Relaxed structures from a DFT study of these cases:
- the reaction Ru(EtCp)2 → C14H17Ru* + H* (by C-H scission; Ru(EtCp)2 = bis(ethylcyclopentadienyl)ruthenium) on bare Mo(110)
- bis(ethylcyclopentadienyl)ruthenium adsorbed on bare Mo(110)
- the reaction Ru(EtCp)2 → Ru(EtCp)* + EtCp* (Ru(EtCp)2 = bis(ethylcyclopentadienyl)ruthenium) on bare Mo(110)

They can include metastable forms and reference structures, such as a clean host or a free molecule. Learned potentials proposed many of the starting structures, and made any amorphous part.

A slab (C14H18Mo64Ru), relaxed in r2SCAN+rVV10 with the first 32 atoms held:
97
Lattice="10.8912 0 0 -3.6304 10.2683 0 0 0 30" pbc="T T F"
Mo 0.908 1.284 6
Mo 3.63 1.284 6
Mo 6.353 1.284 6
Mo 9.076 1.284 6
Mo 0 3.851 6
Mo 2.723 3.851 6
Mo 5.446 3.851 6
Mo 8.168 3.851 6
Mo -0.908 6.418 6
Mo 1.815 6.418 6
Mo 4.538 6.418 6
Mo 7.261 6.418 6
Mo -1.815 8.985 6
Mo 0.908 8.985 6
Mo 3.63 8.985 6
Mo 6.353 8.985 6
Mo 0 0 8.223
Mo 2.723 0 8.223
Mo 5.446 0 8.223
Mo 8.168 0 8.223
Mo -0.908 2.567 8.223
Mo 1.815 2.567 8.223
Mo 4.538 2.567 8.223
Mo 7.261 2.567 8.223
Mo -1.815 5.134 8.223
Mo 0.908 5.134 8.223
Mo 3.63 5.134 8.223
Mo 6.353 5.134 8.223
Mo -2.723 7.701 8.223
Mo 0 7.701 8.223
Mo 2.723 7.701 8.223
Mo 5.446 7.701 8.223
Mo 6.351 1.283 10.444
Mo 2.724 3.84 10.444
Mo 8.171 3.85 10.447
Mo -0.909 6.421 10.443
Mo 0.908 8.984 10.447
Mo 6.364 8.987 10.446
Mo 0.907 1.283 10.464
Mo 3.633 1.285 10.454
Mo 9.075 1.284 10.456
Mo 0 3.852 10.455
Mo 5.439 3.855 10.458
Mo 1.82 6.411 10.456
Mo 4.535 6.42 10.457
Mo 7.254 6.422 10.458
Mo -1.816 8.982 10.455
Mo 3.639 8.981 10.456
Mo 0.002 0.003 12.589
Mo 5.443 0.005 12.599
Mo 8.167 0.022 12.562
Mo -0.903 2.563 12.595
Mo 1.813 2.564 12.587
Mo 4.542 2.551 12.583
Mo 7.262 2.565 12.594
Mo -1.816 5.136 12.593
Mo 0.886 5.126 12.559
Mo 3.666 5.137 12.643
Mo 6.406 5.104 12.581
Mo -2.706 7.699 12.587
Mo -0.008 7.704 12.597
Mo 2.67 7.736 12.601
Mo 5.454 7.67 12.648
Mo -0.905 10.266 12.591
C 3.817 6.916 14.52
H 2.875 7.559 14.613
C 3.766 5.524 15.046
H 2.884 4.893 15.054
C 5.085 7.471 15.064
H 5.351 8.522 15.084
H 6.04 3.411 15.476
H 3.665 2.738 15.696
C 5.005 5.228 15.73
H 0.852 6.13 15.673
C 5.798 6.412 15.728
H 6.792 6.502 16.142
C 5.42 3.891 16.25
H -0.602 5.42 16.368
C 4.256 2.971 16.588
C 0.211 6.122 16.561
H -0.225 7.119 16.651
Ru 3.93 6.812 16.795
H 4.618 2.023 16.988
H 6.071 4.037 17.117
H 1.646 8.572 17.193
H 3.592 3.43 17.325
H 1.333 4.687 17.716
C 0.996 5.724 17.805
C 2.348 7.971 17.752
C 2.185 6.588 18.088
H 4.03 9.402 18.128
C 3.618 8.411 18.238
H 0.333 5.752 18.678
C 3.364 6.185 18.795
C 4.247 7.306 18.886
H 3.549 5.198 19.192
H 5.217 7.315 19.359

A slab (C14H18Mo64Ru), relaxed in r2SCAN+rVV10 with the first 32 atoms held:
97
Lattice="10.8912 0 0 -3.6304 10.2683 0 0 0 30" pbc="T T F"
Mo 0.908 1.284 6
Mo 3.63 1.284 6
Mo 6.353 1.284 6
Mo 9.076 1.284 6
Mo 0 3.851 6
Mo 2.723 3.851 6
Mo 5.446 3.851 6
Mo 8.168 3.851 6
Mo -0.908 6.418 6
Mo 1.815 6.418 6
Mo 4.538 6.418 6
Mo 7.261 6.418 6
Mo -1.815 8.985 6
Mo 0.908 8.985 6
Mo 3.63 8.985 6
Mo 6.353 8.985 6
Mo 0 0 8.223
Mo 2.723 0 8.223
Mo 5.446 0 8.223
Mo 8.168 0 8.223
Mo -0.908 2.567 8.223
Mo 1.815 2.567 8.223
Mo 4.538 2.567 8.223
Mo 7.261 2.567 8.223
Mo -1.815 5.134 8.223
Mo 0.908 5.134 8.223
Mo 3.63 5.134 8.223
Mo 6.353 5.134 8.223
Mo -2.723 7.701 8.223
Mo 0 7.701 8.223
Mo 2.723 7.701 8.223
Mo 5.446 7.701 8.223
Mo 0.908 1.284 10.437
Mo 3.632 1.307 10.416
Mo 9.075 1.26 10.415
Mo 8.168 3.835 10.441
Mo 5.446 3.857 10.448
Mo 0.908 9 10.441
Mo 3.63 8.978 10.449
Mo 6.353 1.284 10.457
Mo -0.015 3.871 10.466
Mo 2.708 3.866 10.455
Mo -0.907 6.418 10.523
Mo 1.798 6.426 10.464
Mo 4.538 6.418 10.458
Mo 7.278 6.409 10.463
Mo -1.8 8.965 10.466
Mo 6.368 8.969 10.455
Mo 10.839 0.033 12.545
Mo 1.867 2.533 12.544
Mo 2.713 0.037 12.591
Mo 5.49 0.013 12.556
Mo 9.993 2.529 12.591
Mo 4.532 2.588 12.589
Mo 7.218 2.554 12.556
Mo 3.611 5.147 12.57
Mo 6.359 5.107 12.582
Mo 2.717 7.729 12.583
Mo 5.465 7.689 12.57
Mo 4.544 10.247 12.589
Mo 9.001 5.074 12.686
Mo 0.881 5.157 12.733
Mo -2.697 7.679 12.732
Mo 0.076 7.763 12.686
C -0.843 3.796 14.432
C -0.969 9.04 14.434
H -0.745 2.642 14.578
H 1.416 4.305 14.614
H 7.663 8.533 14.615
H -1.066 10.194 14.58
C 0.365 4.552 14.931
C -2.177 8.284 14.931
Ru -0.906 6.418 15.078
H 7.974 4.121 15.29
C 9.021 4.393 15.336
C 0.058 8.443 15.338
H 1.105 8.715 15.293
H 2.973 5.307 15.981
H 6.103 7.533 15.982
C 0.167 4.973 16.295
H 6.84 5.964 16.265
H 2.236 6.875 16.272
C -1.98 7.861 16.296
C -1.237 4.861 16.528
C -0.576 7.974 16.529
C 2.483 5.921 16.741
C 6.593 6.916 16.739
C 1.241 5.238 17.302
C 7.837 7.596 17.301
H -1.735 5.09 17.46
H 3.211 6.103 17.533
H 5.867 6.73 17.531
H -0.079 7.745 17.462
H 1.527 4.269 17.731
H 7.552 8.564 17.733
H 0.823 5.816 18.131
H 8.254 7.014 18.13

A slab (C14H18Mo64Ru), relaxed in r2SCAN+rVV10 with the first 32 atoms held:
97
Lattice="10.8912 0 0 -3.6304 10.2683 0 0 0 30" pbc="T T F"
Mo 0.908 1.284 6
Mo 3.63 1.284 6
Mo 6.353 1.284 6
Mo 9.076 1.284 6
Mo 0 3.851 6
Mo 2.723 3.851 6
Mo 5.446 3.851 6
Mo 8.168 3.851 6
Mo -0.908 6.418 6
Mo 1.815 6.418 6
Mo 4.538 6.418 6
Mo 7.261 6.418 6
Mo -1.815 8.985 6
Mo 0.908 8.985 6
Mo 3.63 8.985 6
Mo 6.353 8.985 6
Mo 0 0 8.223
Mo 2.723 0 8.223
Mo 5.446 0 8.223
Mo 8.168 0 8.223
Mo -0.908 2.567 8.223
Mo 1.815 2.567 8.223
Mo 4.538 2.567 8.223
Mo 7.261 2.567 8.223
Mo -1.815 5.134 8.223
Mo 0.908 5.134 8.223
Mo 3.63 5.134 8.223
Mo 6.353 5.134 8.223
Mo -2.723 7.701 8.223
Mo 0 7.701 8.223
Mo 2.723 7.701 8.223
Mo 5.446 7.701 8.223
Mo 3.632 1.274 10.446
Mo 9.082 1.281 10.449
Mo 1.817 6.412 10.447
Mo 7.272 6.416 10.445
Mo 0.905 8.986 10.448
Mo 3.628 8.985 10.444
Mo 0.91 1.288 10.463
Mo 6.345 1.285 10.452
Mo 2.729 3.846 10.462
Mo -0.001 3.853 10.451
Mo 5.436 3.853 10.459
Mo 8.168 3.855 10.452
Mo -0.909 6.418 10.452
Mo 4.544 6.418 10.452
Mo -1.816 8.985 10.462
Mo 6.352 8.984 10.462
Mo 8.17 0.002 12.604
Mo 7.315 2.531 12.563
Mo 1.803 2.554 12.567
Mo 9.984 2.558 12.6
Mo 0.875 5.139 12.586
Mo 6.347 5.088 12.621
Mo 9.071 5.123 12.597
Mo 3.603 5.174 12.619
Mo -0.004 7.703 12.587
Mo 2.715 7.725 12.568
Mo 5.453 7.731 12.561
Mo 8.169 7.691 12.598
Mo -3.628 10.264 12.599
Mo -0.906 10.254 12.588
Mo 1.82 10.265 12.58
Mo 4.564 2.572 12.661
C 4.904 4.376 14.54
H 5.948 4.801 14.656
C 4.634 3 15.045
C 3.746 5.173 15.036
H 5.365 2.199 15.089
H 3.721 6.254 15.063
H 0.821 4.917 15.188
C 3.334 2.982 15.673
C 2.787 4.299 15.671
H 2.848 2.092 16.041
C 1.423 4.725 16.099
H 0.505 2.787 16.388
H 1.489 5.694 16.603
Ru 4.641 4.285 16.82
C 0.688 3.705 16.952
H 3.292 7.407 16.966
H -0.28 4.097 17.266
H 7.473 4.258 17.52
H 6.199 6.619 17.6
H 1.265 3.451 17.846
C 6.501 4.436 17.955
C 5.823 5.689 18.001
C 3.507 7.73 17.986
H 4.465 8.252 17.973
H 2.742 8.45 18.278
C 5.652 3.451 18.549
C 4.546 5.5 18.625
H 5.878 2.402 18.664
C 3.525 6.546 18.945
C 4.449 4.107 18.958
H 2.539 6.07 18.974
H 3.606 3.64 19.445
H 3.714 6.909 19.963

A slab (C14H18Mo64Ru), relaxed in r2SCAN+rVV10 with the first 32 atoms held:
97
Lattice="10.8912 0 0 -3.6304 10.2683 0 0 0 30" pbc="T T F"
Mo 0.908 1.284 6
Mo 3.63 1.284 6
Mo 6.353 1.284 6
Mo 9.076 1.284 6
Mo 0 3.851 6
Mo 2.723 3.851 6
Mo 5.446 3.851 6
Mo 8.168 3.851 6
Mo -0.908 6.418 6
Mo 1.815 6.418 6
Mo 4.538 6.418 6
Mo 7.261 6.418 6
Mo -1.815 8.985 6
Mo 0.908 8.985 6
Mo 3.63 8.985 6
Mo 6.353 8.985 6
Mo 0 0 8.223
Mo 2.723 0 8.223
Mo 5.446 0 8.223
Mo 8.168 0 8.223
Mo -0.908 2.567 8.223
Mo 1.815 2.567 8.223
Mo 4.538 2.567 8.223
Mo 7.261 2.567 8.223
Mo -1.815 5.134 8.223
Mo 0.908 5.134 8.223
Mo 3.63 5.134 8.223
Mo 6.353 5.134 8.223
Mo -2.723 7.701 8.223
Mo 0 7.701 8.223
Mo 2.723 7.701 8.223
Mo 5.446 7.701 8.223
Mo 3.646 1.323 10.405
Mo 6.357 1.28 10.446
Mo 9.087 1.254 10.428
Mo 8.172 3.824 10.425
Mo 0.907 8.996 10.433
Mo 0.895 1.282 10.45
Mo -0.016 3.869 10.462
Mo 2.707 3.872 10.452
Mo 5.446 3.855 10.451
Mo -0.918 6.416 10.525
Mo 1.781 6.438 10.477
Mo 4.53 6.421 10.458
Mo 7.271 6.397 10.455
Mo -1.799 8.97 10.473
Mo 3.64 8.974 10.454
Mo 6.383 8.959 10.48
Mo 2.788 0.089 12.531
Mo 1.862 2.558 12.534
Mo 6.363 5.09 12.547
Mo 5.505 0.007 12.561
Mo -0.888 2.536 12.628
Mo 7.226 2.538 12.556
Mo 4.538 2.601 12.57
Mo 8.979 5.039 12.643
Mo 3.591 5.14 12.565
Mo 5.447 7.676 12.633
Mo 2.689 7.75 12.581
Mo 7.238 10.239 12.638
Mo 4.561 10.255 12.571
Mo 0.871 5.156 12.715
Mo 8.171 7.688 12.751
Mo 0.048 7.799 12.774
C -0.968 9.316 14.413
H -0.67 2.537 14.546
C -0.832 3.733 14.499
C -2.478 9.109 14.487
H 3.004 0.102 14.636
H 1.394 4.314 14.657
H 5.669 6.797 14.743
Ru -1.01 6.255 14.812
H -3.064 10.025 14.768
H 5.509 8.603 14.908
C 0.345 4.53 14.978
C -0.335 8.344 15.335
H 7.976 3.909 15.361
C 9.008 4.229 15.411
C 5.682 7.658 15.447
C -2.638 7.997 15.462
H 0.666 8.517 15.708
H 2.289 6.744 15.827
H 4.824 7.51 16.103
C -1.389 7.796 16.139
H 2.942 5.153 16.195
C 6.987 7.689 16.216
C 0.094 5.084 16.29
C -1.3 4.887 16.525
C 2.429 6.015 16.63
H 7.119 6.737 16.741
H 6.901 8.459 16.998
H -1.313 7.511 17.181
C 1.098 5.621 17.258
H -1.832 5.201 17.412
H 3.089 6.447 17.383
H 0.666 6.478 17.786
H 1.273 4.859 18.029

A slab (C14H18Mo64Ru), relaxed in r2SCAN+rVV10 with the first 32 atoms held:
97
Lattice="10.8912 0 0 -3.6304 10.2683 0 0 0 30" pbc="T T F"
Mo 0.908 1.284 6
Mo 3.63 1.284 6
Mo 6.353 1.284 6
Mo 9.076 1.284 6
Mo 0 3.851 6
Mo 2.723 3.851 6
Mo 5.446 3.851 6
Mo 8.168 3.851 6
Mo -0.908 6.418 6
Mo 1.815 6.418 6
Mo 4.538 6.418 6
Mo 7.261 6.418 6
Mo -1.815 8.985 6
Mo 0.908 8.985 6
Mo 3.63 8.985 6
Mo 6.353 8.985 6
Mo 0 0 8.223
Mo 2.723 0 8.223
Mo 5.446 0 8.223
Mo 8.168 0 8.223
Mo -0.908 2.567 8.223
Mo 1.815 2.567 8.223
Mo 4.538 2.567 8.223
Mo 7.261 2.567 8.223
Mo -1.815 5.134 8.223
Mo 0.908 5.134 8.223
Mo 3.63 5.134 8.223
Mo 6.353 5.134 8.223
Mo -2.723 7.701 8.223
Mo 0 7.701 8.223
Mo 2.723 7.701 8.223
Mo 5.446 7.701 8.223
Mo 3.633 1.28 10.439
Mo 7.266 6.416 10.439
Mo -1.813 8.984 10.447
Mo 3.629 8.991 10.449
Mo 0.908 1.286 10.457
Mo 6.353 1.282 10.453
Mo 9.076 1.284 10.464
Mo -0.004 3.851 10.455
Mo 2.72 3.855 10.456
Mo 5.438 3.855 10.452
Mo 8.172 3.851 10.455
Mo -0.898 6.412 10.457
Mo 1.816 6.417 10.467
Mo 4.532 6.42 10.455
Mo 0.916 8.977 10.454
Mo 6.351 8.982 10.457
Mo -0.001 0 12.599
Mo 2.724 0.012 12.576
Mo 5.45 0.023 12.572
Mo 8.175 0.017 12.594
Mo 1.816 2.529 12.56
Mo 4.544 2.555 12.577
Mo 7.266 2.563 12.603
Mo 9.972 2.557 12.599
Mo 0.902 5.125 12.632
Mo 3.642 5.124 12.633
Mo 6.37 5.132 12.577
Mo 9.059 5.118 12.578
Mo -0.038 7.72 12.589
Mo 2.724 7.712 12.631
Mo 5.481 7.713 12.555
Mo 8.16 7.695 12.579
H -0.689 7.961 14.725
C 2.504 5.108 14.944
C 3.331 6.324 14.885
H 4.406 6.344 14.988
H 2.883 4.101 15.053
C 2.447 7.457 15.161
C 1.143 5.523 15.252
H 2.768 8.481 15.293
H 0.31 4.857 15.431
C 1.11 6.957 15.388
H 0.785 9.752 15.64
C -0.101 7.776 15.667
H -0.797 7.181 16.266
C 0.174 9.128 16.3
H -0.762 9.663 16.47
H 4.857 8.422 16.584
Ru 2.453 6.145 16.905
H 0.697 9.013 17.252
C 5.141 8.676 17.607
H 5.514 9.701 17.602
H 5.968 8.024 17.894
H 5.064 5.797 18.121
H 3.177 9.251 18.292
H 3.281 3.804 18.429
C 4.024 5.918 18.386
C 3.077 4.858 18.54
C 3.355 7.166 18.601
C 3.959 8.535 18.56
C 1.813 5.442 18.858
C 1.986 6.859 18.899
H 0.892 4.908 19.034
H 1.216 7.585 19.119
H 4.278 8.801 19.576

A slab (C14H18Mo64Ru), relaxed in r2SCAN+rVV10 with the first 32 atoms held:
97
Lattice="10.8912 0 0 -3.6304 10.2683 0 0 0 30" pbc="T T F"
Mo 0.908 1.284 6
Mo 3.63 1.284 6
Mo 6.353 1.284 6
Mo 9.076 1.284 6
Mo 0 3.851 6
Mo 2.723 3.851 6
Mo 5.446 3.851 6
Mo 8.168 3.851 6
Mo -0.908 6.418 6
Mo 1.815 6.418 6
Mo 4.538 6.418 6
Mo 7.261 6.418 6
Mo -1.815 8.985 6
Mo 0.908 8.985 6
Mo 3.63 8.985 6
Mo 6.353 8.985 6
Mo 0 0 8.223
Mo 2.723 0 8.223
Mo 5.446 0 8.223
Mo 8.168 0 8.223
Mo -0.908 2.567 8.223
Mo 1.815 2.567 8.223
Mo 4.538 2.567 8.223
Mo 7.261 2.567 8.223
Mo -1.815 5.134 8.223
Mo 0.908 5.134 8.223
Mo 3.63 5.134 8.223
Mo 6.353 5.134 8.223
Mo -2.723 7.701 8.223
Mo 0 7.701 8.223
Mo 2.723 7.701 8.223
Mo 5.446 7.701 8.223
Mo 0.902 1.26 10.444
Mo 6.345 1.29 10.441
Mo 9.072 1.291 10.447
Mo 4.537 6.442 10.435
Mo -1.815 8.956 10.431
Mo 0.898 8.986 10.44
Mo 3.622 9.002 10.442
Mo 6.357 8.999 10.448
Mo 3.616 1.294 10.456
Mo 0.02 3.846 10.483
Mo 2.714 3.832 10.462
Mo 5.428 3.868 10.475
Mo 8.165 3.853 10.454
Mo -0.896 6.404 10.452
Mo 1.825 6.401 10.468
Mo 7.263 6.409 10.459
Mo 7.206 10.267 12.542
Mo 8.143 0.015 12.584
Mo 9.982 2.544 12.582
Mo 7.241 2.587 12.57
Mo 6.344 5.147 12.624
Mo 9.058 5.133 12.59
Mo -2.688 7.667 12.576
Mo -0.004 7.68 12.586
Mo 5.493 7.73 12.557
Mo 2.666 7.76 12.61
Mo -0.934 10.231 12.616
Mo 1.837 10.257 12.567
Mo 1.799 2.53 12.683
Mo 4.539 2.587 12.663
Mo 0.912 5.093 12.653
Mo 3.664 5.227 12.688
C 3.44 6.62 14.421
C 2.55 1.167 14.498
C 4.856 6.074 14.454
H 3.404 7.759 14.518
H 2.337 0.01 14.571
H 5.644 6.859 14.638
H 4.83 1.242 14.723
Ru 3.128 3.711 14.885
C 3.857 1.644 15.043
H 0.759 6.712 15.038
H 0.542 1.882 15.27
C 1.62 1.954 15.341
C 4.788 5.018 15.513
C 2.674 5.935 15.499
H 5.687 4.546 15.889
C 1.346 6.456 15.939
H 6.461 2.48 16.036
H 0.282 4.613 16.276
C 3.597 5.209 16.297
C 3.696 2.204 16.359
H 1.508 7.422 16.443
C 2.294 2.438 16.499
H 6.167 0.855 16.638
C 0.521 5.531 16.817
C 6.148 1.911 16.916
H -0.416 6.012 17.1
H 3.432 4.899 17.321
C 4.765 2.332 17.401
H 1.809 2.87 17.363
H 6.893 2.065 17.698
H 1.051 5.264 17.735
H 4.804 3.355 17.791
H 4.474 1.707 18.254

A slab (C14H18Mo64Ru), relaxed in r2SCAN+rVV10 with the first 32 atoms held:
97
Lattice="10.8912 0 0 -3.6304 10.2683 0 0 0 30" pbc="T T F"
Mo 0.908 1.284 6
Mo 3.63 1.284 6
Mo 6.353 1.284 6
Mo 9.076 1.284 6
Mo 0 3.851 6
Mo 2.723 3.851 6
Mo 5.446 3.851 6
Mo 8.168 3.851 6
Mo -0.908 6.418 6
Mo 1.815 6.418 6
Mo 4.538 6.418 6
Mo 7.261 6.418 6
Mo -1.815 8.985 6
Mo 0.908 8.985 6
Mo 3.63 8.985 6
Mo 6.353 8.985 6
Mo 0 0 8.223
Mo 2.723 0 8.223
Mo 5.446 0 8.223
Mo 8.168 0 8.223
Mo -0.908 2.567 8.223
Mo 1.815 2.567 8.223
Mo 4.538 2.567 8.223
Mo 7.261 2.567 8.223
Mo -1.815 5.134 8.223
Mo 0.908 5.134 8.223
Mo 3.63 5.134 8.223
Mo 6.353 5.134 8.223
Mo -2.723 7.701 8.223
Mo 0 7.701 8.223
Mo 2.723 7.701 8.223
Mo 5.446 7.701 8.223
Mo 3.631 1.32 10.412
Mo 6.357 1.285 10.448
Mo 9.064 1.252 10.414
Mo 8.173 3.838 10.446
Mo 5.456 3.859 10.448
Mo 1.806 6.442 10.439
Mo 0.906 9.015 10.426
Mo 6.36 8.975 10.442
Mo 0.92 1.281 10.459
Mo -0.023 3.858 10.472
Mo 2.69 3.872 10.471
Mo -0.893 6.409 10.515
Mo 4.542 6.411 10.462
Mo 7.288 6.391 10.482
Mo -1.804 8.97 10.453
Mo 3.629 8.981 10.451
Mo 10.844 0.014 12.535
Mo 1.834 2.542 12.632
Mo 9.929 2.531 12.565
Mo 4.53 2.558 12.587
Mo 7.213 2.554 12.577
Mo 6.37 5.067 12.587
Mo 3.592 5.158 12.589
Mo 2.727 7.717 12.566
Mo 5.458 7.685 12.568
Mo 8.155 7.667 12.643
Mo 0.079 7.781 12.617
Mo 4.547 10.239 12.574
Mo 1.846 10.264 12.552
Mo -0.907 10.247 12.677
Mo 9.03 5.051 12.824
Mo 0.928 5.163 12.789
H 3.126 1.668 13.734
C 0.662 3.579 14.424
C -0.853 3.56 14.515
C -1.045 9.059 14.508
H 1.201 2.608 14.615
H 7.582 8.602 14.574
Ru -0.894 6.821 14.728
H 9.577 2.616 14.863
H 3.269 4.604 14.95
C -2.292 8.452 15.004
C 1.13 4.72 15.18
C -1.238 4.722 15.365
H 0.949 9.086 15.543
C -0.09 8.789 15.564
C 2.522 4.881 15.716
H 6.743 6.096 15.708
C -0.006 5.293 15.876
H 8.761 4.636 15.976
H 2.703 5.933 15.957
H 5.973 7.649 16.01
C -2.105 7.91 16.32
C 6.5 6.82 16.49
C -0.736 8.119 16.633
H 2.677 2.937 16.671
C 2.778 3.991 16.937
H 0.106 5.643 16.895
H 5.807 6.351 17.19
C 7.755 7.295 17.212
H 3.789 4.146 17.319
H -0.259 7.794 17.548
H 2.07 4.209 17.74
H 8.215 6.462 17.756
H 7.481 8.031 17.979

A slab (C14H18Mo64Ru), relaxed in r2SCAN+rVV10 with the first 32 atoms held:
97
Lattice="10.8912 0 0 -3.6304 10.2683 0 0 0 30" pbc="T T F"
Mo 0.908 1.284 6
Mo 3.63 1.284 6
Mo 6.353 1.284 6
Mo 9.076 1.284 6
Mo 0 3.851 6
Mo 2.723 3.851 6
Mo 5.446 3.851 6
Mo 8.168 3.851 6
Mo -0.908 6.418 6
Mo 1.815 6.418 6
Mo 4.538 6.418 6
Mo 7.261 6.418 6
Mo -1.815 8.985 6
Mo 0.908 8.985 6
Mo 3.63 8.985 6
Mo 6.353 8.985 6
Mo 0 0 8.223
Mo 2.723 0 8.223
Mo 5.446 0 8.223
Mo 8.168 0 8.223
Mo -0.908 2.567 8.223
Mo 1.815 2.567 8.223
Mo 4.538 2.567 8.223
Mo 7.261 2.567 8.223
Mo -1.815 5.134 8.223
Mo 0.908 5.134 8.223
Mo 3.63 5.134 8.223
Mo 6.353 5.134 8.223
Mo -2.723 7.701 8.223
Mo 0 7.701 8.223
Mo 2.723 7.701 8.223
Mo 5.446 7.701 8.223
Mo 0.892 1.262 10.432
Mo 6.345 1.291 10.438
Mo 8.164 3.852 10.441
Mo -0.9 6.413 10.434
Mo 4.552 6.433 10.438
Mo -1.791 8.979 10.447
Mo 0.911 8.987 10.441
Mo 6.36 8.985 10.45
Mo 3.62 1.285 10.457
Mo 9.056 1.293 10.454
Mo 0.003 3.841 10.451
Mo 5.445 3.849 10.461
Mo 2.72 3.851 10.48
Mo 1.819 6.424 10.464
Mo 7.235 6.437 10.477
Mo 3.658 8.966 10.482
Mo 10.877 0.006 12.528
Mo 5.414 0.034 12.569
Mo 8.114 0.051 12.569
Mo 1.784 2.521 12.614
Mo 7.241 2.582 12.595
Mo 9.958 2.568 12.581
Mo -1.758 5.103 12.576
Mo 3.631 5.149 12.641
Mo 6.393 5.125 12.578
Mo -2.652 7.646 12.578
Mo 0.021 7.679 12.604
Mo 2.675 7.725 12.567
Mo -0.904 10.243 12.579
Mo 4.549 2.569 12.66
Mo 0.89 5.157 12.663
Mo 5.475 7.726 12.985
Ru 2.65 3.826 14.439
C 6.955 7.634 14.695
C 6.029 6.527 14.801
H 8.06 7.544 14.76
H 6.316 5.472 14.905
C 6.22 8.839 14.947
C 4.743 7.084 15.114
H 6.654 9.827 15.082
C 4.86 8.499 15.208
H 7.518 0.144 15.261
H 3.847 6.512 15.307
H 5.91 3.002 15.379
H 2.824 9.043 15.534
H 0.692 1.982 15.805
C 3.825 9.43 15.754
C 1.444 2.707 16.074
H 0.298 4.626 16.119
H 3.294 1.474 16.224
C 1.238 4.106 16.23
C 2.823 2.443 16.292
C 5.878 2.858 16.466
H 5.594 1.818 16.641
C 3.476 3.668 16.634
C 2.485 4.689 16.596
H 2.641 5.73 16.841
H 6.886 3.003 16.86
H 5.208 4.857 16.941
C 4.888 3.823 17.105
C 4.013 9.607 17.264
H 4.989 10.041 17.487
H 6.878 0 17.671
H 3.946 8.646 17.778
H 4.899 3.681 18.194

A slab (C14H18Mo64Ru), relaxed in r2SCAN+rVV10 with the first 32 atoms held:
97
Lattice="10.8912 0 0 -3.6304 10.2683 0 0 0 30" pbc="T T F"
Mo 0.908 1.284 6
Mo 3.63 1.284 6
Mo 6.353 1.284 6
Mo 9.076 1.284 6
Mo 0 3.851 6
Mo 2.723 3.851 6
Mo 5.446 3.851 6
Mo 8.168 3.851 6
Mo -0.908 6.418 6
Mo 1.815 6.418 6
Mo 4.538 6.418 6
Mo 7.261 6.418 6
Mo -1.815 8.985 6
Mo 0.908 8.985 6
Mo 3.63 8.985 6
Mo 6.353 8.985 6
Mo 0 0 8.223
Mo 2.723 0 8.223
Mo 5.446 0 8.223
Mo 8.168 0 8.223
Mo -0.908 2.567 8.223
Mo 1.815 2.567 8.223
Mo 4.538 2.567 8.223
Mo 7.261 2.567 8.223
Mo -1.815 5.134 8.223
Mo 0.908 5.134 8.223
Mo 3.63 5.134 8.223
Mo 6.353 5.134 8.223
Mo -2.723 7.701 8.223
Mo 0 7.701 8.223
Mo 2.723 7.701 8.223
Mo 5.446 7.701 8.223
Mo 3.647 1.289 10.418
Mo 9.072 1.268 10.417
Mo 8.164 3.826 10.433
Mo 2.706 3.862 10.445
Mo 0.922 9.003 10.434
Mo 0.897 1.28 10.454
Mo 6.361 1.279 10.458
Mo -0.01 3.867 10.459
Mo 5.442 3.853 10.456
Mo -0.915 6.42 10.518
Mo 1.799 6.432 10.467
Mo 4.54 6.418 10.458
Mo 7.268 6.402 10.453
Mo -1.808 8.946 10.451
Mo 3.639 8.986 10.463
Mo 6.372 8.965 10.464
Mo 1.853 2.551 12.544
Mo 4.539 2.597 12.549
Mo 2.756 0.026 12.583
Mo 10.841 0 12.573
Mo 7.232 2.531 12.559
Mo 9.973 2.581 12.646
Mo 6.355 5.125 12.572
Mo 8.972 5.055 12.627
Mo 3.609 5.151 12.575
Mo 2.76 7.718 12.585
Mo 5.489 7.68 12.598
Mo 1.844 10.263 12.624
Mo 4.555 10.252 12.591
Mo 0.904 5.147 12.689
Mo 0.14 7.781 12.737
Mo -2.699 7.723 12.757
C -2.332 9.557 14.378
C -0.844 3.843 14.542
C 2.448 0.233 14.617
H -0.757 2.638 14.565
Ru -0.916 6.341 14.583
C 0 9.59 14.58
H 1.405 4.3 14.681
H -3.306 9.991 14.712
C 0.373 4.58 14.993
H 0.958 9.974 14.961
C -1.959 8.262 15.143
C -0.487 8.31 15.233
H 2.364 1.078 15.298
H 7.984 4.083 15.425
C 9.021 4.389 15.445
H 6.12 8.038 15.534
H 2.183 7.106 15.726
H 6.837 6.453 15.812
H 2.944 5.54 15.97
C 0.13 5.253 16.245
C 6.74 7.458 16.229
H -0.017 8.133 16.203
C -2.785 8.103 16.414
C -1.262 5.126 16.497
C 2.414 6.348 16.48
H -2.918 9.105 16.849
H -2.202 7.536 17.142
C 1.148 5.847 17.164
H 3.101 6.782 17.207
H 6.2 7.397 17.177
H -1.78 5.511 17.363
H 0.678 6.657 17.734
H 1.416 5.085 17.908
